Relaxed structures from a DFT study of an O vacancy holding one H in amorphous Ga-Zn oxide (Ga:Zn = 2:1)

They can include metastable forms and reference structures, such as a clean host or a free molecule. Learned potentials proposed many of the starting structures, and made any amorphous part.

A periodic cell (Ga48HO95Zn24, charge +1), relaxed in r2SCAN:
168
Lattice="12.7882 0 0 0 12.7882 0 0 0 12.7882" pbc="T T T"
O 8.435 10.793 0.033
Ga 5.695 3.492 0.144
Ga 2.226 7.635 0.084
O 12.489 1.494 0.169
H 8.613 6.234 0.237
O 6.028 5.354 0.298
O 7.079 2.328 0.505
O 0.852 6.473 0.604
Zn 7.233 7.047 0.61
Zn 5.06 9.119 0.598
O 11.144 11.904 0.628
O 3.702 0.751 0.776
O 4.043 7.418 0.995
Ga 0.041 12.669 0.96
Ga 11.93 3.058 1.167
Zn 1.964 4.727 1.224
O 1.598 9.017 1.226
O 10.975 9.138 1.349
Ga 4.359 11.9 1.335
Ga 9.758 5.837 1.418
O 8.013 0.111 1.49
O 5.792 10.743 1.516
Zn 12.599 8.152 1.625
Ga 7.57 11.093 1.637
Zn 9.985 0.283 1.662
O 5.041 3.306 1.904
O 0.81 3.413 1.931
O 10.925 4.518 1.912
O 10.515 2.065 2.028
Ga 6.983 1.5 2.174
O 8.348 4.73 2.236
Ga 3.99 1.84 2.269
O 7.436 7.917 2.344
Zn 6.477 4.617 2.46
Zn 9.332 8.769 2.469
O 5.418 0.616 2.678
Ga 9.522 3.416 2.809
O 2.599 5.712 2.776
Ga 4.049 6.812 2.778
Zn 2.582 9.54 2.765
O 3.302 11.457 2.772
O 0.447 12.625 2.765
O 10.019 7.001 2.874
O 8.425 10.379 3.105
O 5.541 5.983 3.375
O 7.893 2.396 3.486
O 0.177 7.416 3.46
O 3.965 8.509 3.541
O 10.307 12.398 3.511
O 2.788 2 3.62
Zn 0.946 3.015 3.788
Ga 1.898 12.033 3.799
Ga 6.892 7.169 3.906
O 1.365 10.267 4.045
Ga 11.938 0.031 4.117
Ga 1.389 6.141 4.089
Ga 11.277 7.276 4.16
Ga 8.961 11.551 4.427
Zn 5.591 12.46 4.35
O 12.38 1.764 4.543
O 9.839 3.612 4.711
O 10.99 9.065 4.681
O 7.532 12.719 4.66
O 0.449 4.703 4.768
Ga 12.684 9.841 4.974
Ga 8.186 1.591 5.141
O 7.735 5.983 5.081
Ga 4.625 9.05 5.158
O 5.292 10.793 5.238
O 2.05 0.123 5.439
Ga 3.176 1.65 5.419
O 2.618 6.594 5.388
O 6.051 7.925 5.402
Ga 9.318 5.23 5.478
O 10.956 6.116 5.546
O 12.387 11.662 5.533
O 4.932 1.109 5.613
Ga 11.059 2.455 5.564
O 9.81 1.129 5.953
O 9.459 11.105 6.145
Zn 3.165 4.945 6.185
O 2.635 3.126 6.316
O 0.356 8.678 6.328
Ga 12.381 5.086 6.431
Zn 6.347 6.221 6.517
Zn 10.194 9.328 6.46
O 7.419 2.452 6.639
O 3.562 9.048 6.731
O 11.791 3.353 6.944
Ga 0.824 12.678 6.919
Zn 1.929 7.431 7.02
Ga 5.768 11.198 6.959
Ga 5.952 1.389 7.127
O 4.844 5.198 7.184
Ga 10.26 12.449 7.187
O 8.992 4.993 7.305
O 9.235 7.971 7.447
O 11.933 0.589 7.471
O 1.184 5.466 7.457
O 6.79 12.559 7.569
O 4.138 11.808 7.716
O 6.267 9.675 7.826
O 1.308 11.059 7.795
Ga 0.132 9.622 7.874
Ga 3.017 10.393 7.876
Ga 8.409 3.386 7.993
O 1.956 0.998 8.066
O 11.553 5.826 8.147
Zn 4.939 8.22 8.095
O 11.2 10.197 8.065
Zn 1.995 2.983 8.168
Ga 9.853 6.402 8.319
Ga 7.71 8.618 8.277
O 6.633 7.108 8.351
O 4.853 1.778 8.536
Ga 11.754 2.186 8.55
O 3.422 7.125 8.649
Ga 3.567 0.465 8.773
O 9.83 2.435 8.753
O 1.136 8.404 8.817
Ga 4.229 5.449 8.905
O 9.429 12.351 8.855
Ga 0.264 5.225 9.063
O 0.268 3.375 9.315
O 7.202 3.757 9.272
O 2.994 4.168 9.409
Zn 7.393 11.877 9.352
O 8.412 9.719 9.638
O 3.636 9.764 9.578
Zn 7.085 5.646 9.748
Ga 10.282 9.878 9.658
Ga 9.246 1.11 9.904
O 8.937 6.248 9.948
O 10.902 8.094 9.933
Zn 6.084 2.351 9.992
Ga 2.635 8.212 10.009
O 11.973 1.216 10.19
O 7.388 0.905 10.309
O 5.278 5.611 10.422
Zn 12.705 8.069 10.409
O 3.669 12.559 10.468
O 0.437 6.162 10.594
O 6.324 10.89 10.743
Ga 4.498 10.947 10.823
Ga 3.219 3.548 11.128
O 10.985 10.714 11.108
Ga 9.855 7.2 11.238
O 1.985 2.221 11.288
Ga 0.143 2.372 11.261
O 4.901 2.818 11.443
O 3.375 7.327 11.437
O 1.373 8.796 11.419
Zn 11.256 12.648 11.433
Ga 7.578 9.627 11.528
O 9.679 0.963 11.657
Zn 2.617 0.543 11.958
O 9.143 8.639 12.035
Ga 4.587 6.103 12.122
O 12.262 3.852 12.189
Ga 12.492 5.635 12.197
O 6.386 8.353 12.213
Zn 7.898 0.888 12.29
O 3.24 4.762 12.526
Zn 1.793 10.332 12.509
O 1.235 12.076 12.524
O 10.868 6.402 12.551
O 3.849 10.61 12.575
Ga 10.297 10.186 12.785

A periodic cell (Ga48HO95Zn24, charge +1), relaxed in HSE06:
168
Lattice="12.7882 0 0 0 12.7882 0 0 0 12.7882" pbc="T T T"
O 8.438 10.777 0.045
Ga 2.227 7.634 0.084
O 12.488 1.493 0.169
Ga 5.693 3.498 0.15
H 8.618 6.245 0.237
O 6.015 5.357 0.29
O 7.075 2.337 0.515
O 0.853 6.47 0.587
Zn 7.215 7.042 0.623
Zn 5.062 9.123 0.578
O 11.148 11.908 0.626
O 3.718 0.746 0.78
O 4.036 7.43 1.001
Ga 0.04 12.671 0.958
Ga 11.923 3.056 1.16
Zn 1.957 4.741 1.23
O 1.602 9.013 1.223
O 10.977 9.143 1.344
Ga 4.354 11.891 1.335
Ga 9.756 5.839 1.427
O 8.013 0.112 1.481
O 5.793 10.751 1.511
Zn 12.605 8.163 1.638
Ga 7.569 11.097 1.638
Zn 9.988 0.28 1.67
O 5.042 3.302 1.905
O 0.797 3.42 1.923
O 10.913 4.511 1.903
O 10.503 2.071 2.015
Ga 6.987 1.493 2.172
O 8.345 4.732 2.237
Ga 4.002 1.832 2.272
O 7.448 7.912 2.356
Zn 6.474 4.597 2.49
Zn 9.333 8.771 2.464
O 5.426 0.619 2.684
Ga 9.52 3.419 2.8
O 2.598 5.723 2.781
Ga 4.049 6.818 2.775
Zn 2.581 9.537 2.771
O 3.292 11.458 2.766
O 0.446 12.63 2.763
O 10.034 7.006 2.871
O 8.43 10.392 3.103
O 5.542 5.991 3.366
O 7.886 2.398 3.483
O 0.173 7.405 3.466
O 10.314 12.404 3.519
O 2.798 2.01 3.614
O 3.954 8.502 3.559
Zn 0.937 3.016 3.776
Ga 1.889 12.027 3.794
Ga 6.894 7.166 3.909
O 1.344 10.269 4.024
Ga 11.946 0.031 4.119
Ga 1.389 6.14 4.095
Ga 11.277 7.275 4.167
Ga 8.968 11.558 4.426
Zn 5.603 12.463 4.361
O 12.368 1.765 4.535
O 9.834 3.614 4.702
O 11.005 9.056 4.705
O 7.543 12.725 4.661
O 0.452 4.704 4.769
Ga 12.691 9.841 4.986
Ga 8.182 1.599 5.136
O 7.74 5.982 5.076
Ga 4.635 9.05 5.161
O 5.298 10.79 5.243
O 2.042 0.128 5.425
Ga 3.172 1.649 5.409
O 2.608 6.58 5.399
O 6.056 7.923 5.397
Ga 9.318 5.227 5.476
O 10.956 6.105 5.54
O 12.405 11.664 5.527
O 4.923 1.106 5.615
Ga 11.055 2.461 5.553
O 9.803 1.146 5.949
O 9.481 11.12 6.141
Zn 3.201 4.936 6.165
O 2.65 3.125 6.308
O 0.378 8.695 6.339
Ga 12.378 5.078 6.428
Zn 6.362 6.225 6.521
Zn 10.198 9.338 6.479
O 7.413 2.444 6.639
O 3.581 9.054 6.737
O 11.784 3.35 6.934
Ga 0.825 12.677 6.916
Zn 1.921 7.414 7.033
Ga 5.759 11.187 6.966
Ga 5.947 1.38 7.122
O 4.851 5.207 7.189
Ga 10.241 12.479 7.184
O 8.977 4.992 7.297
O 11.929 0.589 7.465
O 1.156 5.469 7.466
O 9.232 7.971 7.459
O 6.775 12.553 7.565
O 4.133 11.799 7.718
O 6.276 9.674 7.828
O 1.314 11.062 7.795
Ga 0.141 9.629 7.883
Ga 3.016 10.386 7.88
Ga 8.402 3.386 7.987
O 1.962 0.996 8.055
O 11.527 5.81 8.147
Zn 4.942 8.22 8.099
O 11.206 10.167 8.089
Zn 1.996 2.987 8.157
Ga 9.837 6.394 8.32
Ga 7.711 8.618 8.287
O 6.636 7.112 8.353
O 4.856 1.762 8.532
Ga 11.749 2.182 8.546
O 9.826 2.444 8.747
O 3.422 7.125 8.658
Ga 3.565 0.458 8.767
O 1.149 8.419 8.826
O 9.413 12.381 8.842
Ga 4.223 5.449 8.904
Ga 0.232 5.211 9.059
O 0.263 3.366 9.3
O 7.204 3.755 9.267
O 3.008 4.154 9.407
Zn 7.39 11.898 9.352
O 8.421 9.706 9.643
O 3.642 9.767 9.581
Zn 7.083 5.641 9.748
Ga 10.289 9.841 9.677
Ga 9.238 1.128 9.899
Zn 6.072 2.358 9.989
O 8.935 6.249 9.952
O 10.915 8.077 9.958
Ga 2.648 8.217 10.016
O 11.972 1.219 10.186
O 7.388 0.921 10.311
O 5.272 5.613 10.414
Zn 12.726 8.044 10.402
O 3.669 12.556 10.461
O 0.42 6.138 10.59
O 6.33 10.89 10.737
Ga 4.507 10.954 10.818
Ga 3.215 3.545 11.128
O 10.974 10.715 11.109
Ga 9.854 7.19 11.246
O 1.98 2.223 11.294
Ga 0.14 2.364 11.263
O 4.901 2.832 11.449
O 3.383 7.333 11.445
O 1.385 8.791 11.421
Zn 11.244 12.649 11.428
Ga 7.588 9.628 11.529
O 9.678 0.977 11.643
Zn 2.623 0.543 11.96
O 9.156 8.644 12.021
Ga 4.577 6.089 12.11
O 12.257 3.845 12.184
Ga 12.483 5.626 12.197
O 6.4 8.361 12.215
Zn 7.904 0.92 12.288
O 3.233 4.762 12.519
Zn 1.799 10.33 12.507
O 1.245 12.076 12.541
O 10.86 6.384 12.551
O 3.858 10.616 12.567
Ga 10.297 10.187 12.784

A periodic cell (Ga48HO95Zn24, net moment 1 μB), relaxed in r2SCAN:
168
Lattice="12.7882 0 0 0 12.7882 0 0 0 12.7882" pbc="T T T"
O 8.476 10.746 0.018
O 12.46 1.633 0.144
O 6.05 5.43 0.217
Ga 2.297 7.713 0.164
Ga 5.745 3.595 0.263
Zn 5.115 9.108 0.516
O 7.108 2.392 0.597
O 0.929 6.497 0.588
O 11.159 11.953 0.57
Zn 7.345 6.849 0.664
O 3.667 0.71 0.796
Ga 0.036 12.782 0.897
O 4.067 7.492 1.038
Ga 11.923 3.274 1.091
Zn 2 4.781 1.174
O 1.555 9.042 1.281
Ga 4.304 11.841 1.348
O 7.982 0.13 1.426
O 11.004 9.148 1.371
Zn 9.96 0.418 1.457
O 5.783 10.731 1.497
Ga 7.561 11.105 1.564
Zn 12.585 8.055 1.709
O 10.436 2.231 1.838
O 0.822 3.478 1.854
O 5.047 3.321 2.001
O 10.952 4.709 1.979
Ga 6.972 1.458 2.23
Ga 9.773 6.174 2.209
Ga 3.995 1.824 2.263
O 8.35 4.879 2.283
O 8.004 7.639 2.401
O 5.384 0.587 2.693
Zn 9.608 8.957 2.75
O 0.418 12.709 2.712
Ga 9.559 3.543 2.757
O 2.643 5.737 2.754
Ga 4.11 6.826 2.778
O 3.239 11.424 2.8
Zn 2.506 9.508 2.884
Zn 6.591 4.35 2.993
O 8.346 10.431 3.079
O 5.671 6.031 3.197
O 10.209 12.547 3.341
O 7.715 2.611 3.498
O 2.776 1.974 3.619
O 0.098 7.361 3.585
O 3.903 8.468 3.632
Zn 0.961 2.947 3.666
Ga 1.818 12.048 3.781
Ga 7.064 7.059 3.907
Ga 11.834 0.162 3.982
Ga 1.406 6.122 4.044
O 9.977 6.626 4.043
O 1.216 10.309 4.084
Ga 8.862 11.721 4.293
O 12.289 1.87 4.43
Zn 5.547 12.444 4.395
O 7.472 0.149 4.467
O 10.787 9.216 4.462
O 9.847 3.672 4.684
O 0.506 4.624 4.656
Ga 11.497 7.449 4.848
Ga 12.455 10.063 4.967
Ga 8.155 1.733 5.14
O 7.593 5.68 5.066
Ga 4.704 8.989 5.199
O 6.189 7.911 5.314
O 5.3 10.764 5.258
O 1.933 0.13 5.429
Ga 3.106 1.605 5.438
Ga 9.41 5.385 5.412
O 2.619 6.464 5.396
O 12.154 11.832 5.436
Ga 11.02 2.484 5.564
O 4.859 1.07 5.661
O 9.778 1.162 5.899
O 9.219 11.244 6.002
Zn 3.239 4.821 6.135
O 11.18 6.132 6.188
O 12.559 8.656 6.186
Ga 12.587 4.893 6.324
Zn 9.92 9.491 6.33
O 2.562 3.072 6.355
Zn 6.338 6.217 6.509
O 7.372 2.436 6.692
O 3.635 8.931 6.744
O 11.785 3.352 6.959
Ga 5.586 11.083 7.044
Ga 0.783 12.641 6.974
O 4.877 5.085 7.13
Zn 2.178 7.299 7.068
Ga 10.352 12.36 7.09
Ga 5.925 1.326 7.158
O 9.027 5.024 7.267
O 9.215 7.983 7.3
O 11.932 0.663 7.45
O 1.078 5.509 7.479
O 1.074 10.92 7.628
O 6.654 12.459 7.592
O 11.045 10.622 7.687
O 3.918 11.571 7.749
Ga 12.606 9.424 7.911
O 6.263 9.628 7.898
Ga 8.424 3.438 7.982
Ga 2.728 10.095 7.969
O 1.954 0.9 8.11
Ga 9.97 6.431 8.213
Zn 2.036 2.866 8.256
O 6.548 7.092 8.302
Ga 7.736 8.534 8.306
Zn 4.866 8.281 8.385
O 1.438 8.561 8.449
O 4.825 1.659 8.583
Ga 11.739 2.205 8.574
O 9.799 2.397 8.729
O 3.405 6.948 8.699
Ga 3.56 0.295 8.773
Ga 4.295 5.334 8.863
O 9.482 12.291 8.859
Ga 0.237 5.249 9.096
O 11.281 5.638 9.121
O 11.427 8.739 9.214
O 0.331 3.362 9.311
O 7.226 3.78 9.292
Zn 7.309 11.759 9.343
O 3.152 3.994 9.395
Ga 10.254 10.303 9.407
O 8.42 9.831 9.53
O 3.619 9.552 9.62
Zn 7.118 5.695 9.685
O 8.81 6.684 9.753
Ga 9.192 1.059 9.86
Zn 6.064 2.37 9.995
Ga 2.296 7.827 10.028
O 11.984 1.269 10.217
O 7.343 0.864 10.269
O 5.307 5.608 10.382
O 1.057 6.208 10.429
O 3.659 12.435 10.487
Ga 4.434 10.771 10.799
O 6.284 10.769 10.788
Zn 12.21 8.563 10.909
O 11.066 10.729 11.048
Ga 0.177 2.471 11.239
Ga 3.304 3.51 11.16
O 2.018 2.231 11.336
Ga 9.611 6.963 11.41
O 1.254 8.799 11.403
Zn 11.269 12.686 11.404
O 4.991 2.829 11.544
O 3.42 7.455 11.488
Ga 7.663 9.585 11.491
O 9.625 0.931 11.627
O 11.4 7.029 11.83
O 9.354 8.732 11.754
Zn 2.644 0.516 11.928
Ga 12.765 5.832 11.916
Ga 4.603 6.136 12.045
O 12.343 4.06 12.108
Zn 7.827 1.019 12.247
O 6.577 8.304 12.335
O 3.295 4.786 12.502
H 8.725 6.085 12.456
Zn 1.757 10.328 12.501
O 1.216 12.097 12.5
O 3.806 10.549 12.6
Ga 10.316 10.166 12.741

A periodic cell (Ga48HO95Zn24, net moment 1 μB), relaxed in HSE06:
168
Lattice="12.7882 0 0 0 12.7882 0 0 0 12.7882" pbc="T T T"
Ga 2.284 7.671 0.124
O 8.482 10.683 0.058
O 12.462 1.566 0.152
O 6.039 5.423 0.22
Ga 5.73 3.588 0.277
Zn 5.114 9.101 0.493
O 7.087 2.396 0.628
O 0.928 6.462 0.603
O 11.15 11.933 0.6
Zn 7.325 6.876 0.661
O 3.705 0.705 0.796
Ga 0.03 12.722 0.911
O 4.048 7.495 1.037
Ga 11.915 3.19 1.111
Zn 2.011 4.765 1.219
O 1.554 9.011 1.248
Ga 4.303 11.826 1.339
O 7.977 0.114 1.424
O 10.982 9.118 1.359
Zn 9.955 0.371 1.517
O 5.781 10.727 1.495
Ga 7.561 11.085 1.583
Zn 12.582 8.066 1.7
O 10.436 2.19 1.875
O 0.817 3.447 1.85
O 5.02 3.33 2.002
O 10.954 4.659 1.961
Ga 6.984 1.443 2.24
Ga 9.792 6.129 2.152
Ga 4.006 1.814 2.27
O 8.357 4.856 2.279
O 7.928 7.674 2.396
O 5.396 0.597 2.708
Zn 9.577 8.931 2.735
O 0.411 12.679 2.728
Ga 9.562 3.524 2.761
O 2.645 5.737 2.785
Ga 4.109 6.828 2.766
Zn 2.503 9.499 2.85
O 3.22 11.417 2.774
Zn 6.591 4.347 2.982
O 8.351 10.435 3.102
O 5.651 6.017 3.212
O 10.223 12.527 3.392
O 7.724 2.589 3.506
O 2.782 1.985 3.613
O 0.107 7.372 3.592
O 3.894 8.463 3.625
Zn 0.953 2.952 3.674
Ga 1.815 12.023 3.787
Ga 7.043 7.062 3.894
Ga 11.847 0.154 4.012
O 9.962 6.635 3.982
Ga 1.408 6.135 4.065
O 1.234 10.28 4.084
Ga 8.88 11.697 4.335
O 12.288 1.863 4.448
O 10.805 9.214 4.445
Zn 5.563 12.461 4.407
O 7.489 0.125 4.493
O 9.867 3.686 4.669
O 0.526 4.632 4.672
Ga 11.47 7.444 4.795
O 7.602 5.697 5.048
Ga 12.468 10.053 4.955
Ga 8.148 1.718 5.148
Ga 4.709 9.006 5.17
O 6.173 7.91 5.301
O 5.293 10.776 5.251
O 1.94 0.131 5.417
Ga 3.1 1.609 5.425
Ga 9.418 5.395 5.37
O 2.592 6.48 5.432
O 12.216 11.819 5.443
Ga 11.012 2.488 5.567
O 4.851 1.088 5.655
O 9.761 1.188 5.914
O 9.284 11.233 6.034
Zn 3.254 4.829 6.118
O 11.18 6.131 6.114
O 12.486 8.718 6.241
O 2.58 3.081 6.345
Ga 12.58 4.907 6.329
Zn 10.037 9.499 6.386
Zn 6.354 6.21 6.495
O 7.355 2.45 6.677
O 3.653 8.957 6.726
O 11.793 3.358 6.948
Ga 0.754 12.658 6.95
Ga 5.589 11.107 7.03
O 4.867 5.117 7.14
Zn 2.147 7.284 7.117
Ga 5.904 1.355 7.152
O 9.014 5.04 7.227
Ga 10.288 12.381 7.195
O 9.248 7.998 7.323
O 11.9 0.67 7.449
O 1.054 5.517 7.507
O 1.089 10.959 7.633
O 6.625 12.493 7.579
O 3.924 11.597 7.738
O 6.281 9.648 7.849
O 11.021 10.658 7.84
Ga 8.407 3.462 7.95
Ga 12.634 9.501 7.941
Ga 2.748 10.132 7.914
O 1.941 0.913 8.087
Zn 2.028 2.882 8.241
Ga 9.918 6.417 8.213
O 6.586 7.11 8.276
Zn 4.912 8.273 8.265
Ga 7.745 8.572 8.265
O 1.487 8.619 8.455
O 4.8 1.683 8.57
Ga 11.721 2.217 8.571
O 9.8 2.495 8.745
O 3.438 6.992 8.703
Ga 3.542 0.315 8.758
O 9.337 12.456 8.833
Ga 4.279 5.348 8.87
Ga 0.214 5.223 9.119
O 11.282 5.677 9.053
O 7.202 3.795 9.247
O 11.532 8.704 9.24
O 0.32 3.352 9.309
Zn 7.382 11.84 9.318
O 3.121 4.026 9.407
O 8.442 9.815 9.507
Ga 10.301 10.113 9.527
O 3.669 9.61 9.603
Zn 7.112 5.7 9.679
O 8.817 6.63 9.779
Ga 9.152 1.183 9.878
Zn 6.036 2.404 9.989
Ga 2.522 8.059 10.015
O 11.958 1.268 10.203
O 7.317 0.938 10.31
O 5.307 5.601 10.369
O 0.886 6.215 10.501
O 3.662 12.458 10.471
Zn 12.461 7.999 10.685
Ga 4.492 10.835 10.796
O 6.332 10.814 10.753
O 10.96 10.834 11.066
Ga 0.165 2.41 11.247
Ga 3.279 3.509 11.163
O 2.008 2.219 11.338
Ga 9.588 6.954 11.434
O 1.336 8.762 11.377
Zn 11.181 12.732 11.423
O 4.971 2.857 11.549
O 3.468 7.433 11.486
Ga 7.679 9.601 11.475
O 9.609 1.057 11.635
O 9.389 8.743 11.668
Zn 2.649 0.509 11.945
O 11.356 6.906 11.89
Ga 12.708 5.701 12.027
Ga 4.608 6.097 12.035
O 12.287 3.953 12.132
Zn 7.817 1.045 12.264
O 6.585 8.326 12.303
O 3.268 4.789 12.498
H 8.677 6.098 12.479
Zn 1.757 10.304 12.48
O 1.252 12.072 12.546
O 3.833 10.559 12.569
Ga 10.338 10.145 12.723

A periodic cell (Ga48HO95Zn24, charge -1), relaxed in r2SCAN:
168
Lattice="12.7882 0 0 0 12.7882 0 0 0 12.7882" pbc="T T T"
O 8.507 10.476 0.115
O 12.443 1.532 0.178
Ga 5.629 3.406 0.186
Ga 2.274 7.664 0.188
Zn 7.377 6.818 0.313
O 5.953 5.27 0.383
O 7.026 2.287 0.609
O 0.865 6.477 0.596
H 9.334 6.811 0.606
Zn 5.178 9.014 0.649
O 11.161 11.881 0.637
O 3.735 0.682 0.791
Ga 0.036 12.698 0.964
O 4.056 7.407 1.099
Ga 11.864 3.135 1.168
Zn 1.934 4.71 1.235
O 1.57 9.033 1.292
O 10.904 8.998 1.269
Ga 4.326 11.798 1.341
O 7.999 0.021 1.406
Zn 9.972 0.297 1.595
Zn 12.575 8.101 1.62
O 5.795 10.687 1.566
Ga 7.58 11.004 1.612
Ga 9.611 5.905 1.822
O 10.43 2.116 1.942
O 4.896 3.3 1.911
O 0.743 3.433 1.942
O 10.857 4.584 1.98
Ga 7.023 1.373 2.245
O 7.435 7.707 2.233
Ga 3.982 1.764 2.294
O 8.241 4.716 2.319
Zn 6.335 4.634 2.425
Zn 9.258 8.7 2.433
O 5.417 0.59 2.733
O 2.562 5.71 2.77
O 3.251 11.453 2.795
O 0.411 12.62 2.78
Ga 9.46 3.396 2.862
Ga 4.015 6.812 2.883
Zn 2.52 9.538 2.875
O 8.388 10.313 3.111
O 9.873 7.042 3.279
O 7.931 2.332 3.514
O 5.482 5.943 3.48
O 0.124 7.395 3.455
O 10.248 12.421 3.454
O 2.741 1.918 3.62
O 3.934 8.517 3.604
Zn 0.923 3.001 3.791
Ga 1.866 12.067 3.842
Ga 6.916 7.094 3.89
Ga 11.866 0.068 4.105
Ga 1.342 6.123 4.075
O 1.355 10.306 4.184
Ga 11.303 7.421 4.339
Ga 8.921 11.54 4.382
Zn 5.554 12.411 4.403
O 12.293 1.812 4.47
O 7.495 12.727 4.582
O 9.837 3.672 4.736
O 11.003 9.217 4.697
O 0.458 4.676 4.78
O 7.721 5.937 5.13
Ga 8.195 1.537 5.194
Ga 4.625 8.997 5.235
Ga 12.668 9.96 5.15
O 2.59 6.623 5.337
O 5.217 10.769 5.278
Ga 3.139 1.641 5.441
O 6.098 7.912 5.378
O 1.986 0.148 5.489
Ga 9.361 5.315 5.531
O 4.887 1.08 5.642
Ga 11.034 2.481 5.587
O 11.026 6.147 5.623
O 12.296 11.769 5.559
O 9.834 1.118 5.948
O 9.314 11.166 6.108
O 2.616 3.123 6.324
Zn 3.096 4.991 6.257
O 0.186 8.689 6.442
Ga 12.424 5.1 6.459
Zn 10.111 9.444 6.458
Zn 6.356 6.254 6.58
O 7.411 2.398 6.689
O 3.555 8.98 6.773
O 11.811 3.374 6.944
Zn 1.935 7.558 6.935
Ga 5.573 11.111 7.044
Ga 0.787 12.673 7.009
Ga 5.923 1.344 7.15
O 4.846 5.179 7.173
Ga 10.355 12.338 7.234
O 9.264 7.973 7.344
O 9.076 5.038 7.359
O 1.304 5.487 7.395
O 11.934 0.683 7.5
O 6.642 12.473 7.586
O 6.204 9.57 7.781
O 1.131 11.042 7.834
O 3.942 11.616 7.801
O 11.058 10.609 7.917
Ga 8.383 3.462 7.997
Ga 2.772 10.16 8.047
O 1.955 0.955 8.147
Ga 12.7 9.549 8.086
Zn 2.014 2.904 8.181
O 11.698 5.834 8.15
Ga 7.733 8.608 8.168
Zn 4.918 8.223 8.324
Ga 9.984 6.464 8.434
O 6.714 7.067 8.474
O 4.806 1.7 8.556
Ga 11.728 2.264 8.563
O 1.541 8.678 8.644
Ga 3.553 0.34 8.809
O 9.816 2.576 8.822
O 3.486 7.018 8.765
O 9.374 12.521 8.832
Ga 4.273 5.36 8.913
Ga 0.442 5.27 9.029
O 7.129 3.824 9.235
O 0.3 3.413 9.328
O 11.578 8.654 9.309
O 8.396 9.922 9.349
Zn 7.464 11.862 9.294
O 3.028 4.069 9.388
Ga 10.266 9.976 9.614
O 3.756 9.618 9.697
Ga 9.211 1.212 9.917
Zn 6.043 2.389 9.96
Zn 7.06 5.653 9.989
Ga 2.59 8.061 10.081
O 11.92 1.305 10.218
O 7.349 0.961 10.302
O 5.189 5.458 10.51
O 0.864 6.216 10.503
O 3.696 12.469 10.522
Ga 9.662 6.931 10.838
Zn 12.513 8.055 10.801
O 6.402 10.897 10.793
Ga 4.561 10.852 10.866
Ga 3.218 3.51 11.123
O 10.994 10.842 11.069
O 1.97 2.199 11.342
Ga 0.138 2.416 11.274
O 9.415 8.749 11.322
Ga 7.661 9.566 11.42
Zn 11.216 12.732 11.449
O 4.872 2.727 11.471
O 8.184 6.055 11.47
O 1.37 8.775 11.464
O 3.446 7.38 11.563
O 9.614 1.004 11.687
O 11.294 6.855 11.785
Zn 2.654 0.517 11.965
Ga 12.665 5.684 12.015
O 12.261 3.934 12.186
Ga 4.535 6.03 12.177
O 6.491 8.355 12.201
Zn 7.805 0.947 12.257
O 3.175 4.717 12.526
Zn 1.819 10.325 12.523
O 3.87 10.546 12.626
O 1.259 12.078 12.574
Ga 10.379 10.133 12.7
